Relaxed structures: P21/m ZrS3(001) on P3121 GeO2(10-10)

3 cells of ZrS3(001) on 2 of GeO2(10-10), with [100] along [1-210]; the film is strained by +3.6% and −4.2% in the plane and −0.5% along its normal. The learned potential PET-MAD placed the film on the substrate, for up to three pairs of terminations. DFT then relaxed up to 6 Å on each side of the interface, with the rest of the substrate held and the rest of the film rigid, and the same atoms of each slab alone.

The interface (30 Ge, 60 O, 54 S and 18 Zr atoms), relaxed in r2SCAN+rVV10:
162
Lattice="4.9275 0 0 0 11.3015 0 0 0 60.48" pbc="T T F"
O 3.441 0.476 7.318
O 3.991 3.279 7.284
O 3.441 6.126 7.318
O 3.991 8.929 7.284
Ge 4.143 1.817 8.221
Ge 3.369 4.616 8.207
Ge 4.143 7.468 8.221
Ge 3.369 10.267 8.207
O 0.864 1.375 8.57
O 0.864 7.026 8.57
O 1.721 4.321 8.698
O 1.721 9.972 8.698
Ge 0.915 5.577 9.585
Ge 0.915 11.227 9.585
O 4.221 4.967 9.74
O 4.221 10.618 9.74
O 3.461 2.227 9.76
O 3.461 7.878 9.76
O 1.617 0.401 11.09
O 1.617 6.052 11.09
Ge 2.655 1.804 11.242
Ge 2.655 7.455 11.242
O 1.708 3.222 11.589
O 1.708 8.873 11.589
O 3.76 1.395 12.544
O 3.76 7.046 12.544
O 4.369 4.255 12.895
O 4.369 9.906 12.895
Ge 1.1 3.767 13.13
Ge 1.1 9.418 13.13
Ge 3.564 0 13.586
Ge 3.564 5.651 13.586
O 1.905 5.162 13.821
O 1.905 10.813 13.821
O 1.296 2.372 14.172
O 1.296 8.023 14.172
O 4.19 0.488 15.14
O 4.19 6.139 15.14
Ge 0.264 1.884 15.492
Ge 0.264 7.534 15.492
O 4.19 3.279 15.843
O 4.19 8.93 15.843
O 1.296 1.395 16.811
O 1.296 7.046 16.811
O 1.905 4.255 17.163
O 1.905 9.906 17.163
Ge 3.564 3.767 17.397
Ge 3.564 9.418 17.397
Ge 1.1 0 17.854
Ge 1.1 5.651 17.854
O 4.369 5.162 18.088
O 4.369 10.813 18.088
O 3.76 2.372 18.44
O 3.76 8.023 18.44
O 1.726 0.488 19.407
O 1.726 6.139 19.407
Ge 2.727 1.884 19.759
Ge 2.727 7.534 19.759
O 1.726 3.279 20.111
O 1.726 8.93 20.111
O 3.76 1.395 21.078
O 3.76 7.046 21.078
O 4.369 4.255 21.43
O 4.369 9.906 21.43
Ge 1.1 3.767 21.664
Ge 1.1 9.418 21.664
Ge 3.577 5.671 22.139
Ge 3.56 11.294 22.104
O 1.91 10.803 22.349
O 1.934 5.122 22.406
O 1.254 2.308 22.564
O 1.317 7.98 22.689
O 4.267 0.354 23.65
O 4.141 6.266 23.69
Ge 0.39 1.705 23.933
Ge 0.413 7.489 24.12
O 4.268 2.991 24.497
O 4.87 9.055 24.725
O 1.792 1.199 24.804
O 1.274 6.622 25.406
O 1.765 3.899 25.637
Ge 3.348 3.239 25.951
Ge 2.152 0.411 26.311
Ge 0.897 5.23 26.378
Ge 4.664 9.617 26.402
O 3.01 10.229 26.35
O 4.205 4.612 26.711
O 0.583 11.146 26.875
O 3.118 1.798 26.959
O 4.822 8.289 27.445
S 1.743 5.354 28.552
S 1.873 8.851 29.518
S 1.868 1.218 29.612
S 4.735 1.182 29.693
S 0.038 4.942 29.671
S 4.717 8.758 29.681
Zr 0.892 7.004 31.062
Zr 0.86 10.57 31.142
Zr 0.888 2.955 31.216
S 3.345 6.847 32.049
S 3.338 3.126 32.061
S 3.327 10.618 32.129
S 0.888 4.983 32.944
S 0.866 1.171 33.037
S 0.882 8.729 33.021
Zr 3.336 1.201 33.959
Zr 3.336 4.968 33.959
Zr 3.336 8.735 33.959
S 2.305 3.098 35.481
S 4.363 3.075 35.485
S 4.363 6.843 35.485
S 2.305 6.865 35.481
S 2.305 10.632 35.481
S 4.363 10.61 35.485
S 0.773 1.19 38.504
S 3.645 1.208 38.518
S 0.773 4.958 38.504
S 3.645 4.975 38.518
S 0.773 8.725 38.504
S 3.645 8.742 38.518
Zr 4.679 3.082 40.036
Zr 4.679 6.849 40.036
Zr 4.679 10.617 40.036
S 2.217 3.083 41.016
S 2.217 6.851 41.016
S 2.217 10.618 41.016
S 4.682 1.199 41.883
S 4.682 4.966 41.883
S 4.682 8.734 41.883
Zr 2.22 1.201 42.864
Zr 2.22 4.968 42.864
Zr 2.22 8.735 42.864
S 1.188 3.098 44.386
S 3.246 3.075 44.39
S 3.246 6.843 44.39
S 1.188 6.865 44.386
S 1.188 10.632 44.386
S 3.246 10.61 44.39
S 2.528 1.208 47.423
S 4.584 1.19 47.408
S 2.528 4.975 47.423
S 4.584 4.958 47.408
S 2.528 8.742 47.423
S 4.584 8.725 47.408
Zr 3.562 3.082 48.941
Zr 3.562 6.849 48.941
Zr 3.562 10.617 48.941
S 1.1 3.08 49.933
S 1.1 6.847 49.933
S 1.1 10.614 49.933
S 3.563 1.198 50.776
S 3.563 4.965 50.776
S 3.563 8.732 50.776
Zr 1.101 1.198 51.775
Zr 1.101 4.965 51.775
Zr 1.101 8.732 51.775
S 0.063 3.086 53.293
S 2.12 3.074 53.31
S 2.12 6.841 53.31
S 0.063 6.853 53.293
S 0.063 10.62 53.293
S 2.12 10.608 53.31

The strained slab of P21/m ZrS3(001) alone (54 S and 18 Zr atoms), relaxed in r2SCAN+rVV10:
72
Lattice="4.9275 0 0 0 11.3015 0 0 0 38.4" pbc="T T F"
S 1.897 1.057 7.333
S 4.755 1.062 7.348
S 1.897 4.824 7.333
S 4.755 4.829 7.348
S 1.897 8.591 7.333
S 4.755 8.596 7.348
Zr 0.868 2.943 8.871
Zr 0.868 6.71 8.871
Zr 0.868 10.477 8.871
S 3.332 2.943 9.859
S 3.332 6.71 9.859
S 3.332 10.477 9.859
S 0.868 1.059 10.721
S 0.868 4.827 10.721
S 0.868 8.594 10.721
Zr 3.332 1.059 11.709
Zr 3.332 4.826 11.709
Zr 3.332 8.593 11.709
S 4.358 2.934 13.235
S 2.3 2.956 13.231
S 2.3 6.724 13.231
S 4.358 6.701 13.235
S 2.3 10.491 13.231
S 4.358 10.468 13.235
S 0.768 1.049 16.253
S 3.64 1.067 16.268
S 0.768 4.816 16.253
S 3.64 4.834 16.268
S 0.768 8.583 16.253
S 3.64 8.601 16.268
Zr 4.674 2.941 17.786
Zr 4.674 6.708 17.786
Zr 4.674 10.475 17.786
S 2.212 2.942 18.765
S 2.212 6.709 18.765
S 2.212 10.476 18.765
S 4.677 1.058 19.632
S 4.677 4.825 19.632
S 4.677 8.592 19.632
Zr 2.215 1.059 20.613
Zr 2.215 4.826 20.613
Zr 2.215 8.593 20.613
S 3.241 2.934 22.139
S 1.184 2.956 22.135
S 1.184 6.724 22.135
S 3.241 6.701 22.139
S 1.184 10.491 22.135
S 3.241 10.468 22.139
S 4.579 1.049 25.158
S 2.523 1.067 25.172
S 2.523 4.834 25.172
S 4.579 4.816 25.158
S 2.523 8.601 25.172
S 4.579 8.583 25.158
Zr 3.558 2.941 26.69
Zr 3.558 6.708 26.69
Zr 3.558 10.475 26.69
S 1.095 2.938 27.682
S 1.095 6.705 27.682
S 1.095 10.472 27.682
S 3.558 1.056 28.526
S 3.558 4.823 28.526
S 3.558 8.591 28.526
Zr 1.096 1.056 29.525
Zr 1.096 4.823 29.525
Zr 1.096 8.591 29.525
S 0.058 2.945 31.043
S 0.058 6.712 31.043
S 0.058 10.479 31.043
S 2.115 2.932 31.06
S 2.115 6.7 31.06
S 2.115 10.467 31.06

The interface (30 Ge, 60 O, 54 S and 18 Zr atoms), relaxed in r2SCAN+rVV10:
162
Lattice="4.9275 0 0 0 11.3015 0 0 0 60.48" pbc="T T F"
O 1.282 1.756 7.066
O 1.282 7.407 7.066
O 1.879 4.441 7.471
O 1.879 10.092 7.471
Ge 1.12 0.377 7.947
Ge 1.12 6.028 7.947
Ge 3.36 4.082 8.208
Ge 3.36 9.733 8.208
O 4.401 5.41 8.32
O 4.401 11.06 8.32
O 3.791 2.586 8.9
O 3.791 8.236 8.9
O 1.827 0.457 9.624
O 1.827 6.108 9.624
Ge 2.71 1.862 10.118
Ge 2.71 7.513 10.118
O 1.727 3.269 10.482
O 1.727 8.92 10.482
O 3.753 1.383 11.428
O 3.753 7.033 11.428
O 4.374 4.265 11.785
O 4.374 9.915 11.785
Ge 1.099 3.767 12.033
Ge 1.099 9.418 12.033
Ge 3.564 0 12.483
Ge 3.564 5.651 12.483
O 1.905 5.162 12.718
O 1.905 10.813 12.718
O 1.296 2.372 13.069
O 1.296 8.023 13.069
O 4.19 0.488 14.037
O 4.19 6.139 14.037
Ge 0.264 1.884 14.389
Ge 0.264 7.534 14.389
O 4.19 3.279 14.74
O 4.19 8.93 14.74
O 1.296 1.395 15.708
O 1.296 7.046 15.708
O 1.905 4.255 16.06
O 1.905 9.906 16.06
Ge 3.564 3.767 16.294
Ge 3.564 9.418 16.294
Ge 1.1 0 16.751
Ge 1.1 5.651 16.751
O 4.369 5.162 16.985
O 4.369 10.813 16.985
O 3.76 2.372 17.337
O 3.76 8.023 17.337
O 1.726 0.488 18.304
O 1.726 6.139 18.304
Ge 2.727 1.884 18.656
Ge 2.727 7.534 18.656
O 1.726 3.279 19.008
O 1.726 8.93 19.008
O 3.76 1.395 19.975
O 3.76 7.046 19.975
O 4.369 4.255 20.327
O 4.369 9.906 20.327
Ge 1.1 3.767 20.561
Ge 1.1 9.418 20.561
Ge 3.564 0 21.018
Ge 3.564 5.651 21.018
O 1.905 5.162 21.252
O 1.905 10.813 21.252
O 1.296 2.372 21.604
O 1.296 8.023 21.604
O 4.171 0.516 22.568
O 4.184 6.165 22.568
Ge 0.191 1.943 22.891
Ge 0.203 7.591 22.907
O 4.082 3.364 23.035
O 4.077 8.999 23.055
O 1.031 1.544 24.345
O 1.762 4.454 24.384
O 1.019 7.213 24.385
O 1.759 10.08 24.401
Ge 3.394 3.859 24.543
Ge 3.39 9.486 24.567
O 4.193 5.107 25.459
O 4.194 10.745 25.467
O 3.365 2.41 25.564
O 3.353 8.05 25.607
Ge 1.714 1.954 25.903
Ge 0.912 4.799 25.907
Ge 0.913 10.449 25.919
Ge 1.699 7.607 25.958
O 1.565 0.485 26.818
O 0.993 3.282 26.786
O 1.004 8.954 26.84
O 1.535 6.121 26.853
S 4.564 0.06 29.567
S 2.599 3.821 29.662
S 4.669 3.854 29.708
S 2.601 7.618 29.658
S 4.67 7.581 29.703
S 2.504 0.058 29.803
Zr 3.622 1.949 31.21
Zr 3.612 5.717 31.213
Zr 3.625 9.481 31.213
S 1.157 1.95 32.2
S 1.152 5.716 32.202
S 1.158 9.481 32.202
S 3.629 0.066 33.063
S 3.617 3.83 33.062
S 3.617 7.599 33.064
Zr 1.156 0.064 34.051
Zr 1.156 3.831 34.051
Zr 1.156 7.598 34.051
S 2.183 1.939 35.577
S 0.125 1.962 35.573
S 0.125 5.729 35.573
S 2.183 5.706 35.577
S 0.125 9.496 35.573
S 2.183 9.473 35.577
S 1.465 0.072 38.61
S 3.521 0.054 38.596
S 1.465 3.839 38.61
S 3.521 3.821 38.596
S 1.465 7.606 38.61
S 3.521 7.588 38.596
Zr 2.499 1.946 40.128
Zr 2.499 5.713 40.128
Zr 2.499 9.48 40.128
S 0.036 1.947 41.108
S 0.036 5.714 41.108
S 0.036 9.481 41.108
S 2.502 0.063 41.975
S 2.502 3.83 41.975
S 2.502 7.597 41.975
Zr 0.04 0.064 42.956
Zr 0.04 3.831 42.956
Zr 0.04 7.598 42.956
S 1.066 1.939 44.482
S 3.936 1.962 44.478
S 1.066 5.706 44.482
S 3.936 5.729 44.478
S 1.066 9.473 44.482
S 3.936 9.496 44.478
S 0.348 0.072 47.515
S 2.404 0.054 47.5
S 0.348 3.839 47.515
S 2.404 3.821 47.5
S 0.348 7.606 47.515
S 2.404 7.588 47.5
Zr 1.382 1.946 49.033
Zr 1.382 5.713 49.033
Zr 1.382 9.48 49.033
S 3.847 1.943 50.025
S 3.847 5.71 50.025
S 3.847 9.477 50.025
S 1.383 0.061 50.868
S 1.383 3.828 50.868
S 1.383 7.596 50.868
Zr 3.848 0.061 51.867
Zr 3.848 3.828 51.867
Zr 3.848 7.596 51.867
S 2.81 1.95 53.385
S 4.867 1.937 53.402
S 2.81 5.717 53.385
S 4.867 5.705 53.402
S 2.81 9.484 53.385
S 4.867 9.472 53.402
